Relaxed point defects in ZrVZn4 (P63mc)

Each is one defect in a periodic cell, named by the atoms that it adds and removes. Nearby atoms may have rearranged, and its site needn't be the most stable one. Unless it was free, the lattice is the bulk crystal's, which may come from another functional.

One interstitial H atom (HV6Zn24Zr6, net moment 16.2 μB), relaxed in r2SCAN with the lattice free:
37
Lattice="-0.0088 -0.004 8.2715 0.0068 8.7803 -0.0043 -7.6081 4.3843 0.006" pbc="T T T"
Zn -2.527 4.367 0.046
Zn -5.057 8.747 0.034
Zn -7.58 13.113 0.055
Zr -2.519 7.287 0.535
Zr -5.044 11.68 0.542
Zr -7.596 7.288 0.553
Zn -2.511 2.86 2.093
Zn -6.3 5.12 2.108
Zn -3.821 5.109 2.093
Zn -1.217 5.111 2.089
Zn -5.053 7.253 2.081
Zn -6.347 9.505 2.079
Zn -3.75 9.502 2.087
Zn -1.284 9.498 2.063
Zn -7.589 11.63 2.084
V -7.57 7.325 3.534
V -2.514 7.29 3.575
V -5.045 11.674 3.573
Zn -2.499 4.352 4.174
Zn -5.072 8.736 4.165
Zn -7.559 13.077 4.164
H -0.708 1.743 4.505
Zr -5.018 5.814 4.676
Zr -7.591 10.194 4.675
Zr -2.582 10.199 4.679
Zn -3.819 3.596 6.223
Zn -1.226 3.62 6.246
Zn -2.511 5.862 6.224
Zn -6.365 7.984 6.201
Zn -3.768 7.99 6.228
Zn -1.291 8.013 6.215
Zn -5.08 10.244 6.234
Zn -6.285 12.395 6.226
Zn -7.573 5.837 6.305
V -5.051 5.82 7.715
V -7.595 10.216 7.715
V -2.52 10.213 7.71
